Relaxed surfaces of ThPt2O4 (I41/a)

Miller indices refer to the conventional cell with roughly a = 5.9 Å, c = 10.1 Å. A slab's termination, or an adsorbate's site, needn't be the most stable one. Unless it was free, the lattice is the bulk crystal's, which may come from another functional.

A (211) slab (64 O, 32 Pt and 16 Th atoms), relaxed in r2SCAN:
112
Lattice="10.7582 0 0 1.9693 13.0506 0 0 0 26.006" pbc="T T F"
O 2.627 0.964 8.536
O 10.55 9.797 8.456
Pt 11.7 12.824 8.499
O 9.53 3.522 8.596
O 3.47 7.492 8.621
Th 4.892 1.205 8.93
O 6.615 2.872 8.908
O 7.518 9.36 8.931
Pt 9.657 11.513 8.889
O 5.574 5.58 9.048
Th 5.711 7.879 8.969
Pt 4.453 11.92 9.011
O 6.479 12.009 8.988
Pt 3.551 5.414 9.091
O 2.411 11.527 9.089
Pt 8.414 1.972 9.168
Pt 9.319 8.406 9.186
O 1.55 5.013 9.296
Pt 8.802 5.174 9.292
Th 1.327 2.758 9.381
Th 1.943 9.19 9.358
O 7.041 0.398 9.588
O 3.622 3.44 9.667
O 7.954 6.98 9.731
O 11.171 7.588 9.703
O 4.406 9.972 9.657
O 10.379 1.412 9.826
Pt 7.442 10.836 10.344
Pt 6.461 4.313 10.385
O 4.953 1.671 11.166
O 9.438 5.425 11.204
O 5.841 8.212 11.207
Th 1.092 6.081 11.274
Th 2.071 12.658 11.332
O 1.91 1.272 11.4
O 2.816 7.745 11.449
Pt 3.63 0.209 11.649
O 0.726 3.624 11.575
Pt 5.002 10.017 11.647
O 1.706 10.133 11.576
O 10.632 12.079 11.557
Pt 4.128 3.467 11.673
Pt 4.568 6.704 11.722
O 7.42 3.204 11.824
Pt 9.45 3.465 11.782
Pt 10.439 10.04 11.781
O 6.351 5.664 11.947
O 8.39 9.818 11.859
O 7.37 12.215 11.857
Th 7.243 0.718 11.985
Th 8.135 7.396 12.03
O 3.298 5.226 12.235
O 4.257 11.817 12.203
O 9.483 1.545 12.424
O 10.398 8.064 12.372
Pt 1.714 2.529 12.989
Pt 2.626 9.022 13.017
O 4.7 3.487 13.634
O 5.615 10.006 13.582
O 1.042 6.325 13.771
O 2.052 12.784 13.803
Th 6.963 4.155 13.976
Th 7.855 10.832 14.021
O 6.708 1.733 14.147
O 8.747 5.887 14.059
O 9.697 12.386 14.149
Pt 4.659 1.511 14.225
Pt 5.648 8.085 14.224
O 7.678 8.347 14.182
Pt 10.53 4.846 14.284
Pt 10.969 8.084 14.333
O 2.634 1.417 14.43
Pt 10.096 1.534 14.359
O 3.613 7.926 14.431
Pt 11.468 11.342 14.357
O 6.435 12.522 14.449
O 1.523 3.806 14.557
O 2.43 10.278 14.606
Th 3.248 5.47 14.732
Th 4.238 11.944 14.674
O 9.257 3.339 14.799
O 5.66 6.126 14.802
O 10.145 9.88 14.84
Pt 8.637 7.237 15.621
Pt 7.656 0.715 15.662
O 4.719 10.139 16.18
O 10.692 1.579 16.349
O 3.927 3.963 16.303
O 7.144 4.571 16.275
O 11.475 8.11 16.339
O 8.057 11.153 16.418
Th 2.397 2.36 16.648
Th 3.013 8.793 16.625
Pt 6.296 6.376 16.714
O 2.79 6.538 16.71
Pt 5.779 3.144 16.82
Pt 6.684 9.579 16.838
O 1.929 0.024 16.917
Pt 11.546 6.137 16.915
Th 9.387 3.672 17.037
O 9.524 5.97 16.958
O 10.588 12.592 17.018
Pt 12.614 12.681 16.995
Pt 5.44 0.038 17.117
O 7.58 2.191 17.075
O 8.483 8.679 17.098
Th 10.206 10.345 17.076
O 0.87 4.059 17.385
O 5.568 8.029 17.41
O 4.548 1.753 17.55
O 1.713 10.587 17.47
Pt 5.367 11.777 17.507

A (211) slab (32 O, 16 Pt and 8 Th atoms), relaxed in r2SCAN with the first 25 atoms held:
56
Lattice="6.5992 0 0 -1.6052 10.6378 0 0 0 25.2891" pbc="T T F"
O -0.268 8.711 11.123
O 4.148 4.736 11.183
Th 0.282 0.218 11.38
O 5.024 1.744 11.367
O 2.781 0.289 11.562
Pt 2.497 3.622 11.705
Pt 5.797 3.622 11.705
Pt 1.694 8.941 11.705
O 2.213 6.956 11.847
O -0.03 5.501 12.042
Th 4.712 7.027 12.029
O 0.846 2.508 12.227
O 3.656 9.172 12.286
Pt 3.864 1.284 13.003
O 2.467 4.034 13.72
O 0.284 0.06 13.779
Th 1.412 6.179 13.977
O -0.446 7.705 13.964
O 3.91 6.25 14.159
Pt 4.429 4.264 14.301
Pt 0.327 9.583 14.301
Pt 3.627 9.583 14.301
O 4.948 2.279 14.444
O 2.705 0.824 14.639
Th 0.847 2.35 14.626
Pt -0.729 10.133 7.843
O 5.157 2.51 8.568
O 1.759 9.08 8.609
Th 4.463 4.69 8.931
O 0.16 4.781 9.048
O 2.654 6.198 8.96
Pt 0.617 2.807 9.053
Pt 0.137 8.047 9.061
O 1.248 0.862 9.208
Pt 3.361 8.104 9.207
Th 3.715 0.792 9.363
O 5.037 6.966 9.619
O 2.568 3.093 9.69
O 3.837 10.093 9.739
Pt 1.239 5.881 10.38
O -0.224 4.547 14.794
O 1.977 8.492 14.776
Pt 4.881 7.353 15.61
O 2.31 3.122 16.317
O 1.176 6.202 16.328
O 3.547 10.057 16.31
O -0.199 1.674 16.629
Th 4.087 1.76 16.606
Pt -0.52 5.137 16.766
Pt 2.846 5.081 16.809
Pt -1.106 10.394 16.882
O -0.613 8.411 16.954
O 3.499 7.009 17.055
Th 1.678 8.545 17.056
O 2.578 0.038 17.392
O 4.516 4.144 17.395

A (101) slab (16 O, 8 Pt and 4 Th atoms), relaxed in r2SCAN with the first 11 atoms held:
28
Lattice="6.0079 0 0 -3.0039 5.8758 0 0 0 24.8244" pbc="T T F"
O 2.467 4.381 10.56
O 0.341 0.775 11.682
Pt 0 2.804 11.767
Pt 3.004 2.804 11.767
Pt 1.502 5.742 11.767
O -0.341 4.833 11.851
O 3.541 1.228 12.973
O 3.345 3.847 13.509
Th 1.502 0.184 13.703
O 0.537 2.496 13.728
Pt 1.502 4.207 14.348
O 3.465 4.071 8.081
O 0.443 1.187 8.394
Th 1.541 3.326 8.61
O 0.609 5.431 8.621
Pt 4.572 1.316 9.226
Th -1.547 5.408 9.562
O -0.563 3.048 9.849
O 2.741 1.754 10.038
O 5.419 0.049 14.945
O -0.349 4.549 15.114
Th 4.462 2.345 15.245
O 2.517 1.243 15.718
Pt 1.491 2.882 16.714
O 3.316 3.736 16.725
Pt -2.86 5.693 16.849
Pt 0.253 5.166 16.893
O -0.151 1.806 16.995

A (112) slab (64 O, 32 Pt and 16 Th atoms), relaxed in r2SCAN with the first 40 atoms held:
112
Lattice="6.5992 0 0 0 16.9929 0 0 0 28.6236" pbc="T T F"
O 0.281 5.449 12.549
O 0.281 13.945 12.549
Pt 1.13 0 12.686
Pt 4.429 0 12.686
Th 6.079 3.186 12.686
Th 2.779 5.31 12.686
Pt 1.13 8.496 12.686
Pt 4.429 8.496 12.686
Th 6.079 11.683 12.686
Th 2.779 13.807 12.686
O 1.978 3.048 12.824
O 1.978 11.544 12.824
O 6.08 0.924 13.499
O 6.08 9.42 13.499
O 4.399 6.813 13.868
O 4.399 15.31 13.868
O 4.221 3.807 14.08
O 4.221 12.304 14.08
Pt 3.062 2.124 14.312
Pt 6.361 6.372 14.312
Pt 3.062 10.621 14.312
Pt 6.361 14.869 14.312
O 1.902 0.441 14.543
O 1.902 8.937 14.543
O 1.724 5.931 14.755
O 1.724 14.428 14.755
O 0.043 3.325 15.124
O 0.043 11.821 15.124
O 4.145 1.201 15.799
O 4.145 9.697 15.799
Th 0.045 1.062 15.937
Pt 1.694 4.248 15.937
Pt 4.994 4.248 15.937
Th 3.344 7.434 15.937
Th 0.045 9.558 15.937
Pt 1.694 12.745 15.937
Pt 4.994 12.745 15.937
Th 3.344 15.931 15.937
O 5.843 7.296 16.075
O 5.843 15.792 16.075
O 0.556 13.984 7.821
Pt 2.241 10.868 8.224
O 0.946 9.109 8.282
O 6.596 16.648 8.259
O 0.909 5.893 8.413
Pt 5.489 14.799 8.439
O 5.465 11.629 8.573
O 5.452 3.313 8.759
Pt 0.525 12.599 9.22
Pt 3.849 12.66 9.175
Th 2.188 7.337 9.302
Th 1.937 15.826 9.3
O 2.856 0.936 9.35
Th 5.283 1.074 9.424
Th 5.647 9.47 9.412
O 3.21 9.599 9.393
Pt 0.573 4.235 9.485
Pt 3.795 4.085 9.61
O 4.605 7.304 9.598
O 4.339 15.774 9.798
O 2.189 13.623 10.029
O 2.193 5.049 10.406
O 0.456 2.462 10.607
O 0.548 11.062 10.673
O 0.385 8 10.85
O 0.303 16.538 10.899
Pt 2.404 2.023 11.046
Pt 5.767 6.385 11.024
Pt 2.546 10.6 11.093
Pt 5.695 14.903 11.175
O 4.662 4.719 11.338
O 4.384 1.666 11.534
O 4.488 10.173 11.536
O 4.634 13.234 11.547
O 2.763 7.579 11.907
O 2.743 16.068 11.923
O 3.355 5.142 16.716
O 3.353 13.646 16.7
O 1.45 8.037 16.986
O 1.64 11.075 17.099
O 1.838 2.606 17.17
O 1.439 16.452 17.207
Pt 0.319 6.445 17.573
Pt 3.573 10.629 17.615
Pt 0.33 14.814 17.575
Pt 3.831 2.073 17.666
O 5.852 4.699 17.703
O 5.731 13.202 17.755
O 5.801 1.569 17.976
O 5.535 10.235 18.034
O 4.037 15.961 18.198
O 3.934 7.498 18.555
O 1.522 13.912 18.957
Pt 2.395 16.895 18.987
Pt 5.697 16.728 19.11
Pt 5.631 8.546 19.221
Th 0.579 11.738 19.24
O 2.992 11.647 19.289
Th 3.953 13.712 19.345
Th 1.134 2.897 19.372
Th 4.498 5.345 19.438
Pt 2.299 8.271 19.484
O 3.58 2.574 19.678
O 0.75 0.638 19.892
O 2.413 4.777 19.91
O 0.723 9.364 19.903
Pt 0.939 6.099 20.077
O 5.575 12.678 20.343
O 6.328 4.274 20.409
O 5.801 7.016 20.463
Pt 4.045 0.768 20.603
O 4.821 15.83 20.708

A (001) slab (48 O, 24 Pt and 12 Th atoms), relaxed in r2SCAN:
84
Lattice="6.0079 0 0 0 12.0158 0 0 0 30.7698" pbc="T T F"
O 5.768 2.161 8.435
O 3.55 4.473 8.645
O 3.323 9.872 8.575
Pt 0.209 0.244 8.718
O 5.489 7.657 8.717
Pt 2.875 11.804 8.733
Th 1.668 3.479 8.871
Th 1.369 8.625 8.952
O 2.932 1.698 9.218
O 0.196 10.444 9.538
O 0.437 5.08 9.773
O 2.595 7.006 9.814
Pt 4.683 1.877 10.142
Pt 4.365 10.189 10.293
Pt 4.55 4.651 10.358
Pt 4.488 7.418 10.42
O 0.454 2.147 11.075
O 2.738 4.047 11.08
O 0.292 7.981 11.167
O 2.564 9.863 11.153
Th 1.48 12.002 11.37
Th 1.516 6.001 11.645
O 3.542 1.216 11.877
O 5.447 10.795 12.031
O 5.473 4.873 12.227
O 3.544 7.174 12.277
Pt 0.026 3.012 12.849
Pt 3.033 2.985 12.789
Pt 2.981 9.02 12.938
Pt 5.989 9.006 12.9
O 0.53 1.127 13.492
O 2.544 4.784 13.647
O 2.415 10.885 13.573
O 0.543 7.221 13.721
Th 4.498 11.97 13.98
Th 4.521 6.052 14.185
O 3.322 1.958 14.539
O 5.671 3.957 14.652
O 5.666 10.004 14.671
O 3.363 8.097 14.763
Pt 1.485 1.446 15.282
Pt 1.502 4.506 15.385
Pt 1.502 10.514 15.385
Pt 1.518 7.566 15.488
O 5.649 0.915 16.007
O 3.341 5.055 16.118
O 3.345 11.023 16.099
O 5.69 7.054 16.231
Th 4.491 2.96 16.585
Th 4.514 9.057 16.79
O 2.461 1.791 17.049
O 0.459 4.228 17.123
O 0.589 10.143 17.196
O 2.474 7.885 17.278
Pt 0.023 12.007 17.831
Pt 3.022 0.006 17.87
Pt 2.978 6 17.921
Pt 5.979 6.027 17.981
O 5.468 1.838 18.493
O 3.539 4.139 18.543
O 3.565 10.232 18.739
O 5.469 7.796 18.893
Th 1.487 3.011 19.125
Th 1.524 9.026 19.4
O 2.712 1.03 19.603
O 0.44 11.164 19.617
O 0.266 4.964 19.69
O 2.55 6.865 19.694
Pt 4.524 1.594 20.35
Pt 4.462 4.361 20.412
Pt 4.647 10.839 20.477
Pt 4.329 7.135 20.627
O 0.409 2.006 20.956
O 2.567 3.931 20.997
O 2.808 10.584 21.232
O 0.072 7.314 21.552
Th 1.635 0.387 21.818
Th 1.336 5.533 21.899
Pt 0.129 9.224 22.036
O 3.522 1.355 22.053
O 5.461 4.538 22.125
Pt 2.795 8.767 22.052
O 5.689 11.156 22.195
O 3.244 6.85 22.335
